Relaxed structures: F-43m GaAs(100) on Cmcm AgCuS(010)

4 cells of GaAs(100) on 2 of AgCuS(010), with [01-1] along [100]; the film is strained by +1.5% and −1.5% in the plane and +0.1% along its normal. The learned potential PET-MAD placed the film on the substrate, for up to three pairs of terminations. DFT then relaxed up to 6 Å on each side of the interface, with the rest of the substrate held and the rest of the film rigid, and the same atoms of each slab alone.

The interface (28 Ag, 32 As, 28 Cu, 32 Ga and 28 S atoms), relaxed in r2SCAN+rVV10:
148
Lattice="7.8679 0 0 0 8.1124 0 0 0 60.48" pbc="T T F"
S 0.013 6.081 7.763
S 3.947 6.081 7.763
Cu 1.98 6.078 8.82
Cu 5.914 6.078 8.82
Ag 0.013 4.114 9.184
Ag 3.947 4.114 9.184
Ag 0.008 8.044 9.188
Ag 3.942 8.044 9.188
Cu 1.973 2.011 9.715
Cu 5.907 2.011 9.715
S 0.005 2.028 10.47
S 3.939 2.028 10.47
S 1.974 6.084 11.165
S 5.908 6.084 11.165
Cu 0.008 6.078 12.244
Cu 3.942 6.078 12.244
Ag 1.974 4.082 12.567
Ag 5.908 4.082 12.567
Ag 1.966 8.078 12.581
Ag 5.9 8.078 12.581
Cu 3.933 2.024 12.793
Cu 7.867 2.024 12.793
S 1.967 2.028 13.886
S 5.901 2.028 13.886
S 0 6.084 14.522
S 3.934 6.084 14.522
Cu 1.967 6.084 15.608
Cu 5.901 6.084 15.608
Ag 0 0 15.884
Ag 3.934 0 15.884
Ag 0 4.056 15.884
Ag 3.934 4.056 15.884
Cu 1.967 2.028 16.16
Cu 5.901 2.028 16.16
S 0 2.028 17.245
S 3.934 2.028 17.245
S 1.967 6.084 17.882
S 5.901 6.084 17.882
Cu 0 6.084 18.967
Cu 3.934 6.084 18.967
Ag 1.967 0 19.243
Ag 5.901 0 19.243
Ag 1.967 4.056 19.243
Ag 5.901 4.056 19.243
Cu 0 2.028 19.519
Cu 3.934 2.028 19.519
S 1.967 2.028 20.604
S 5.901 2.028 20.604
S 0 6.084 21.241
S 3.934 6.084 21.241
Cu 1.967 6.084 22.326
Cu 5.901 6.084 22.326
Ag 0 0 22.602
Ag 3.934 0 22.602
Ag 0 4.056 22.602
Ag 3.934 4.056 22.602
Cu 1.967 2.028 22.878
Cu 5.901 2.028 22.878
S 0 2.028 23.963
S 3.934 2.028 23.963
S 1.967 6.084 24.6
S 5.901 6.084 24.6
Ag 2.179 4.035 25.901
Ag 5.71 4.027 25.87
Cu 7.858 5.814 25.869
Cu 3.924 6.253 25.907
Ag 1.626 8.038 26.009
Ag 6.251 8.046 26.008
Cu 0.007 2.13 26.21
Cu 3.938 1.962 26.25
S 1.959 1.989 27.236
S 5.92 2.009 27.234
Cu 5.976 6.031 27.942
Cu 2.061 6.056 27.958
S 4.024 6.925 28.235
Ag 3.995 4.255 28.25
S 0.088 5.187 28.255
Ag 0.073 7.55 28.98
Cu 1.948 1.969 29.493
Cu 5.888 2.015 29.492
S 3.911 2.627 30.126
S 7.845 1.485 30.228
Ag 3.9 8.055 30.646
Ag 7.836 4.212 30.684
Ga 3.912 3.908 32.02
Ga 7.843 0.116 32.076
As 1.693 4.123 32.701
As 6.131 4.124 32.704
As 2.211 8.003 32.701
As 5.608 8.005 32.701
Ga 1.952 2.007 34.071
Ga 5.879 2.005 34.072
Ga 1.955 6.059 34.201
Ga 5.875 6.065 34.201
As 3.915 2.019 35.549
As 7.849 1.996 35.543
As 3.915 6.029 35.631
As 7.849 6.096 35.618
Ga 3.915 4.012 36.992
Ga 7.849 4.034 36.961
Ga 3.915 8.093 36.965
Ga 7.85 8.111 36.988
As 1.949 4.035 38.419
As 5.883 4.035 38.419
As 1.949 8.091 38.419
As 5.883 8.091 38.419
Ga 1.949 2.006 39.811
Ga 5.883 2.006 39.811
Ga 1.949 6.063 39.811
Ga 5.883 6.063 39.811
As 3.916 2.006 41.246
As 7.849 2.006 41.246
As 3.916 6.063 41.246
As 7.849 6.063 41.246
Ga 3.916 4.035 42.637
Ga 7.849 4.035 42.637
Ga 3.916 8.091 42.637
Ga 7.849 8.091 42.637
As 1.949 4.035 44.072
As 5.883 4.035 44.072
As 1.949 8.091 44.072
As 5.883 8.091 44.072
Ga 1.949 2.006 45.464
Ga 5.883 2.006 45.464
Ga 1.949 6.063 45.464
Ga 5.883 6.063 45.464
As 3.916 2.006 46.899
As 7.849 2.006 46.899
As 3.916 6.063 46.899
As 7.849 6.063 46.899
Ga 3.916 4.035 48.29
Ga 7.849 4.035 48.29
Ga 3.916 8.091 48.29
Ga 7.849 8.091 48.29
As 1.948 4.033 49.718
As 5.883 4.031 49.719
As 1.949 8.087 49.719
As 5.882 8.089 49.718
Ga 1.948 2.004 51.144
Ga 5.881 2.004 51.146
Ga 1.947 6.06 51.146
Ga 5.882 6.06 51.144
As 7.851 1.738 52.671
As 3.913 2.269 52.675
Ga 7.85 4.032 52.741
As 3.917 5.795 52.671
As 7.847 6.325 52.675
Ga 3.916 8.088 52.741

The strained slab of F-43m GaAs(100) alone (32 As and 32 Ga atoms), relaxed in r2SCAN+rVV10:
64
Lattice="7.8679 0 0 0 8.1124 0 0 0 33.6" pbc="T T F"
Ga 3.921 4.023 6.635
Ga 7.855 8.079 6.637
As 1.626 4.024 6.787
As 6.216 4.024 6.786
As 2.282 8.08 6.789
As 5.559 8.08 6.789
Ga 1.953 1.996 8.291
Ga 5.887 1.996 8.291
Ga 1.953 6.051 8.291
Ga 5.887 6.051 8.291
As 3.92 2.002 9.752
As 7.854 1.99 9.752
As 3.92 6.046 9.752
As 7.854 6.059 9.752
Ga 3.92 4.024 11.145
Ga 7.854 4.024 11.137
Ga 3.92 8.081 11.137
Ga 7.854 8.081 11.145
As 1.953 4.024 12.581
As 5.887 4.024 12.581
As 1.953 8.08 12.581
As 5.887 8.08 12.581
Ga 1.953 1.996 13.973
Ga 5.887 1.996 13.973
Ga 1.953 6.052 13.973
Ga 5.887 6.052 13.973
As 3.92 1.996 15.408
As 7.854 1.996 15.408
As 3.92 6.052 15.408
As 7.854 6.052 15.408
Ga 3.92 4.024 16.8
Ga 7.854 4.024 16.8
Ga 3.92 8.08 16.8
Ga 7.854 8.08 16.8
As 1.953 4.024 18.234
As 5.887 4.024 18.234
As 1.953 8.08 18.234
As 5.887 8.08 18.234
Ga 1.953 1.996 19.626
Ga 5.887 1.996 19.626
Ga 1.953 6.052 19.626
Ga 5.887 6.052 19.626
As 3.92 1.996 21.061
As 7.854 1.996 21.061
As 3.92 6.052 21.061
As 7.854 6.052 21.061
Ga 3.92 4.024 22.453
Ga 7.854 4.024 22.453
Ga 3.92 8.08 22.453
Ga 7.854 8.08 22.453
As 1.953 4.022 23.881
As 5.888 4.021 23.881
As 1.954 8.077 23.881
As 5.887 8.079 23.881
Ga 1.953 1.993 25.306
Ga 5.885 1.994 25.308
Ga 1.951 6.05 25.308
Ga 5.887 6.05 25.306
As 7.856 1.728 26.833
As 3.918 2.259 26.837
As 3.922 5.784 26.833
As 7.852 6.315 26.837
Ga 7.854 4.021 26.903
Ga 3.921 8.077 26.903

The interface (28 Ag, 32 As, 28 Cu, 32 Ga and 28 S atoms), relaxed in r2SCAN+rVV10:
148
Lattice="7.8679 0 0 0 8.1124 0 0 0 60.48" pbc="T T F"
S 0.013 6.081 7.095
S 3.947 6.081 7.095
Cu 1.98 6.078 8.152
Cu 5.914 6.078 8.152
Ag 0.013 4.114 8.516
Ag 3.947 4.114 8.516
Ag 0.008 8.044 8.52
Ag 3.942 8.044 8.52
Cu 1.973 2.011 9.047
Cu 5.907 2.011 9.047
S 0.005 2.028 9.802
S 3.939 2.028 9.802
S 1.974 6.084 10.497
S 5.908 6.084 10.497
Cu 0.008 6.078 11.576
Cu 3.942 6.078 11.576
Ag 1.974 4.082 11.899
Ag 5.908 4.082 11.899
Ag 1.966 8.078 11.913
Ag 5.9 8.078 11.913
Cu 3.933 2.024 12.125
Cu 7.867 2.024 12.125
S 1.967 2.028 13.218
S 5.901 2.028 13.218
S 0 6.084 13.854
S 3.934 6.084 13.854
Cu 1.967 6.084 14.939
Cu 5.901 6.084 14.939
Ag 0 0 15.215
Ag 3.934 0 15.215
Ag 0 4.056 15.215
Ag 3.934 4.056 15.215
Cu 1.967 2.028 15.492
Cu 5.901 2.028 15.492
S 0 2.028 16.577
S 3.934 2.028 16.577
S 1.967 6.084 17.213
S 5.901 6.084 17.213
Cu 0 6.084 18.298
Cu 3.934 6.084 18.298
Ag 1.967 0 18.575
Ag 5.901 0 18.575
Ag 1.967 4.056 18.575
Ag 5.901 4.056 18.575
Cu 0 2.028 18.851
Cu 3.934 2.028 18.851
S 1.967 2.028 19.936
S 5.901 2.028 19.936
S 0 6.084 20.572
S 3.934 6.084 20.572
Cu 1.967 6.084 21.658
Cu 5.901 6.084 21.658
Ag 0 0 21.934
Ag 3.934 0 21.934
Ag 0 4.056 21.934
Ag 3.934 4.056 21.934
Cu 1.967 2.028 22.21
Cu 5.901 2.028 22.21
S 0 2.028 23.295
S 3.934 2.028 23.295
S 1.967 6.084 23.932
S 5.901 6.084 23.932
Cu 7.832 6.02 24.971
Cu 3.882 6.128 25.068
Ag 5.924 8.102 25.296
Ag 1.979 4.085 25.351
Ag 1.906 8.095 25.435
Ag 5.867 4.092 25.456
Cu 3.848 2.002 25.584
Cu 7.793 2.062 25.579
S 5.817 1.955 26.701
S 1.881 2.093 26.714
S 4.606 6.018 27.237
S 0.317 6.092 27.199
Cu 2.466 6.192 27.41
Cu 6.358 7.183 28.05
Cu 5.719 1.466 28.92
Cu 1.74 2.444 28.962
Ag 5.459 4.242 29.046
Ag 1.519 7.862 29.324
Ag 0.436 5.229 29.648
Ag 4.138 6.784 29.735
S 3.568 1.146 29.818
S 7.462 2.846 29.796
As 3.08 4.275 30.165
As 7.02 7.797 30.284
Ga 7.313 1.702 31.776
Ga 3.397 2.342 31.771
Ga 7.181 6.033 31.909
Ga 3.229 5.832 31.986
As 1.419 1.944 33.199
As 5.336 1.978 33.215
As 5.245 5.932 33.353
As 1.279 6.048 33.368
Ga 5.284 8.059 34.64
Ga 1.341 3.941 34.664
Ga 5.308 3.914 34.737
Ga 1.371 8.1 34.711
As 3.308 3.957 36.124
As 7.275 3.964 36.144
As 3.344 8.038 36.124
As 7.245 8.05 36.114
Ga 3.325 1.946 37.522
Ga 7.258 1.946 37.522
Ga 3.325 6.002 37.522
Ga 7.258 6.002 37.522
As 1.358 1.946 38.957
As 5.291 1.946 38.957
As 1.358 6.002 38.957
As 5.291 6.002 38.957
Ga 1.358 3.974 40.349
Ga 5.291 3.974 40.349
Ga 1.358 8.03 40.349
Ga 5.291 8.03 40.349
As 3.324 3.974 41.784
As 7.258 3.974 41.784
As 3.324 8.03 41.784
As 7.258 8.03 41.784
Ga 3.325 1.946 43.175
Ga 7.258 1.946 43.175
Ga 3.325 6.002 43.175
Ga 7.258 6.002 43.175
As 1.358 1.946 44.61
As 5.291 1.946 44.61
As 1.358 6.002 44.61
As 5.291 6.002 44.61
Ga 1.358 3.974 46.002
Ga 5.291 3.974 46.002
Ga 1.358 8.03 46.002
Ga 5.291 8.03 46.002
As 3.324 3.974 47.437
As 7.258 3.974 47.437
As 3.324 8.03 47.437
As 7.258 8.03 47.437
Ga 7.258 1.926 48.83
Ga 3.324 1.967 48.829
Ga 3.324 5.982 48.83
Ga 7.258 6.023 48.829
As 1.358 1.943 50.286
As 5.29 1.945 50.287
As 1.356 6.002 50.287
As 5.292 5.999 50.286
Ga 0.875 3.972 51.591
Ga 5.771 3.971 51.598
Ga 1.837 8.027 51.598
Ga 4.809 8.028 51.591
As 7.261 3.953 53.393
As 3.326 8.009 53.393

The strained slab of F-43m GaAs(100) alone (32 As and 32 Ga atoms), relaxed in r2SCAN+rVV10:
64
Lattice="7.8679 0 0 0 8.1124 0 0 0 38.4" pbc="T T F"
As 3.227 3.977 7.561
As 7.16 8.034 7.561
Ga 7.241 1.409 9.341
Ga 3.306 2.489 9.339
Ga 3.307 5.465 9.34
Ga 7.24 6.546 9.339
As 1.34 1.94 10.698
As 5.273 1.956 10.697
As 1.339 6.012 10.697
As 5.274 5.997 10.698
Ga 1.313 3.976 12.103
Ga 5.291 3.976 12.117
Ga 1.357 8.032 12.117
Ga 5.247 8.032 12.103
As 3.299 3.974 13.542
As 7.233 8.031 13.542
As 7.24 3.974 13.563
As 3.305 8.03 13.563
Ga 3.304 1.946 14.942
Ga 7.237 1.946 14.942
Ga 3.304 6.002 14.942
Ga 7.237 6.002 14.942
As 1.337 1.946 16.377
As 5.27 1.946 16.377
As 1.337 6.002 16.377
As 5.27 6.002 16.377
Ga 1.337 3.974 17.768
Ga 5.27 3.974 17.768
Ga 1.337 8.03 17.768
Ga 5.27 8.03 17.768
As 3.303 3.974 19.203
As 7.237 3.974 19.203
As 3.303 8.03 19.203
As 7.237 8.03 19.203
Ga 3.304 1.946 20.595
Ga 7.237 1.946 20.595
Ga 3.304 6.002 20.595
Ga 7.237 6.002 20.595
As 1.337 1.946 22.03
As 5.27 1.946 22.03
As 1.337 6.002 22.03
As 5.27 6.002 22.03
Ga 1.337 3.974 23.422
Ga 5.27 3.974 23.422
Ga 1.337 8.03 23.422
Ga 5.27 8.03 23.422
As 3.303 3.974 24.856
As 7.237 3.974 24.856
As 3.303 8.03 24.856
As 7.237 8.03 24.856
Ga 7.237 1.926 26.25
Ga 3.303 1.967 26.249
Ga 3.303 5.982 26.25
Ga 7.237 6.023 26.249
As 1.337 1.943 27.706
As 5.269 1.946 27.706
As 1.335 6.002 27.706
As 5.271 5.999 27.706
Ga 0.854 3.972 29.011
Ga 5.75 3.971 29.017
Ga 1.816 8.028 29.017
Ga 4.788 8.028 29.011
As 7.24 3.953 30.813
As 3.306 8.009 30.813
